Relaxed structures: Pm-3m BaNbO3(110) on R-3 BaSnF6(01-12)

3 cells of BaNbO3(110) on 2 of BaSnF6(01-12), with [1-11] along [2-1-10]; the film is strained by +3.4% and −2.5% in the plane and −0.3% along its normal. The learned potential PET-MAD placed the film on the substrate, for up to three pairs of terminations. DFT then relaxed up to 6 Å on each side of the interface, with the rest of the substrate held and the rest of the film rigid, and the same atoms of each slab alone.

The interface (24 Ba, 72 F, 12 Nb, 36 O and 12 Sn atoms), relaxed in r2SCAN+rVV10:
156
Lattice="0 7.32 0 -9.7594 0 0 0 0 44.8" pbc="T T F"
F -6.445 6.936 6.661
F -1.565 6.936 6.661
F -9.527 1.645 7.654
F -4.647 1.645 7.654
F -9.081 5.898 7.925
F -4.201 5.898 7.925
Sn -5.532 7.311 8.306
Sn -0.653 7.311 8.306
Ba -7.923 3.636 8.605
Ba -3.043 3.636 8.605
F -7.045 1.141 8.973
F -2.166 1.141 8.973
F -6.557 5.864 9.289
F -1.677 5.864 9.289
F -5.565 3.308 9.86
F -0.685 3.308 9.86
F -9.675 0.346 10.133
F -4.796 0.346 10.133
F -8.815 5.145 10.827
F -3.935 5.145 10.827
F -8.221 2.564 11.158
F -3.341 2.564 11.158
Ba -7.311 7.314 11.577
Ba -2.431 7.314 11.577
Sn -4.896 3.664 11.697
Sn -0.016 3.664 11.697
F -6.475 4.735 12.179
F -1.595 4.735 12.179
F -5.834 2.158 12.548
F -0.954 2.158 12.548
F -4.951 6.905 13.031
F -0.071 6.905 13.031
F -9.083 4.075 13.489
F -4.203 4.075 13.489
F -8.2 1.502 13.972
F -3.32 1.502 13.972
F -7.577 6.233 14.332
F -2.698 6.233 14.332
Sn -9.151 0 14.845
Sn -4.272 0 14.845
Ba -6.712 3.66 14.845
Ba -1.832 3.66 14.845
F -5.846 1.087 15.358
F -0.966 1.087 15.358
F -5.223 5.818 15.717
F -0.343 5.818 15.717
F -9.22 3.245 16.2
F -4.34 3.245 16.2
F -8.472 0.415 16.658
F -3.593 0.415 16.658
F -7.589 5.162 17.141
F -2.71 5.162 17.141
F -6.967 2.573 17.501
F -2.087 2.573 17.501
Ba -6.101 0 18.014
Ba -1.221 0 18.014
Sn -8.541 3.66 18.014
Sn -3.661 3.66 18.014
F -5.235 4.747 18.527
F -0.355 4.747 18.527
F -9.492 2.158 18.886
F -4.612 2.158 18.886
F -8.609 6.905 19.369
F -3.729 6.905 19.369
F -7.862 4.075 19.828
F -2.982 4.075 19.828
F -6.976 1.479 20.285
F -2.112 1.479 20.361
F -6.371 6.231 20.673
F -1.504 6.207 20.717
Sn -7.947 0.004 21.157
Ba -0.544 3.639 21.154
Sn -3.079 7.3 21.206
Ba -5.557 3.662 21.267
F -9.514 1.067 21.735
F -4.585 1.125 21.795
F -8.886 5.802 22.019
F -4.031 5.8 22.05
F -7.883 3.19 22.441
F -2.862 3.292 22.693
F -7.248 0.29 22.946
F -2.32 0.289 23.01
F -0.881 4.63 23.805
F -5.989 4.695 23.765
Ba -9.711 7.155 24.351
Ba -5.12 7.263 24.452
Sn -2.448 3.701 24.57
Sn -7.684 3.756 24.554
F -6.572 2.06 24.664
F -1.317 2.101 24.849
F -3.12 5.5 24.918
F -4.142 2.942 25.103
F -7.523 6.458 25.374
F -2.119 3.721 26.644
O -3.712 0.976 26.84
F -8.769 1.304 26.765
F -5.327 6.023 26.841
O -0.569 6.098 26.833
O -7.014 3.633 26.892
Ba -4.58 3.634 27.821
Ba -7.793 6.156 27.858
Ba -1.328 1.29 27.969
Nb -4.52 0.073 28.196
O -6.23 1.188 28.215
Nb -7.797 2.544 28.159
O -9.496 3.655 28.24
Nb -1.255 5.044 28.179
O -2.982 6.022 28.327
O -2.168 3.608 29.52
O -8.681 1.211 29.564
O -3.779 1.21 29.614
O -7.034 3.626 29.622
O -5.441 6.073 29.587
O -0.516 6.101 29.615
Nb -9.461 0.033 31.024
Ba -6.232 1.23 31.016
O -1.332 1.246 31.023
Nb -2.964 2.472 31.009
Ba -9.482 3.673 31.019
O -4.585 3.683 31.026
Nb -6.221 4.9 31.011
O -7.844 6.121 31.04
Ba -2.981 6.1 31.043
O -8.649 1.261 32.448
O -3.766 1.262 32.449
O -7.019 3.702 32.449
O -2.142 3.701 32.448
O -5.395 6.141 32.448
O -0.513 6.142 32.449
Nb -4.582 0.041 33.901
Ba -1.351 1.237 33.903
O -6.206 1.261 33.903
Nb -7.835 2.482 33.901
O -9.459 3.701 33.903
Ba -4.604 3.677 33.903
Nb -1.328 4.921 33.901
Ba -7.857 6.117 33.903
O -2.953 6.141 33.903
O -8.697 1.207 35.231
O -2.191 3.647 35.231
O -5.444 6.087 35.231
O -3.788 1.199 35.381
O -7.041 3.639 35.381
O -0.535 6.079 35.381
Nb -9.313 0.179 36.79
O -1.339 1.242 36.761
Nb -2.807 2.619 36.79
O -4.592 3.682 36.761
Nb -6.06 5.059 36.79
O -7.845 6.122 36.761
Ba -6.101 1.268 36.909
Ba -9.354 3.708 36.909
Ba -2.848 6.148 36.909
O -8.538 1.311 37.992
O -2.031 3.751 37.992
O -5.284 6.191 37.992

The strained slab of Pm-3m BaNbO3(110) alone (12 Ba, 12 Nb and 36 O atoms), relaxed in r2SCAN+rVV10:
60
Lattice="0 7.32 0 -9.7594 0 0 0 0 25.6" pbc="T T F"
O -4.035 1.216 7.288
O -7.288 3.656 7.288
O -0.781 6.096 7.288
Ba -1.59 1.166 8.36
Ba -4.844 3.606 8.36
Ba -8.097 6.046 8.36
Nb -4.784 0.054 8.472
O -6.623 1.101 8.495
Nb -8.037 2.494 8.473
O -0.116 3.541 8.495
Nb -1.531 4.934 8.472
O -3.369 5.981 8.495
O -9.044 1.073 9.869
O -2.537 3.513 9.869
O -5.79 5.953 9.869
O -4.225 1.093 10.041
O -7.478 3.534 10.041
O -0.972 5.974 10.041
O -1.702 1.164 11.337
Nb -3.332 2.386 11.348
O -4.955 3.604 11.337
Nb -6.585 4.826 11.348
O -8.208 6.044 11.337
Nb -0.079 7.266 11.348
Ba -6.603 1.137 11.365
Ba -0.097 3.577 11.365
Ba -3.35 6.017 11.365
O -9.021 1.174 12.797
O -4.139 1.174 12.797
O -7.392 3.614 12.797
O -2.515 3.614 12.797
O -5.768 6.054 12.797
O -0.886 6.054 12.797
Nb -8.207 2.394 14.25
Nb -1.701 4.834 14.25
Nb -4.954 7.274 14.25
Ba -1.723 1.149 14.252
O -6.578 1.173 14.252
Ba -4.976 3.589 14.252
O -0.072 3.613 14.252
Ba -8.229 6.029 14.252
O -3.325 6.053 14.252
O -9.069 1.119 15.58
O -2.563 3.559 15.58
O -5.816 5.999 15.58
O -4.16 1.112 15.73
O -7.413 3.552 15.73
O -0.907 5.992 15.73
Nb -9.685 0.091 17.139
O -1.711 1.155 17.11
Nb -3.179 2.531 17.139
O -4.964 3.595 17.11
Nb -6.432 4.971 17.139
O -8.217 6.035 17.11
Ba -6.473 1.181 17.258
Ba -9.726 3.621 17.258
Ba -3.22 6.061 17.258
O -8.91 1.224 18.341
O -2.404 3.664 18.341
O -5.657 6.104 18.341
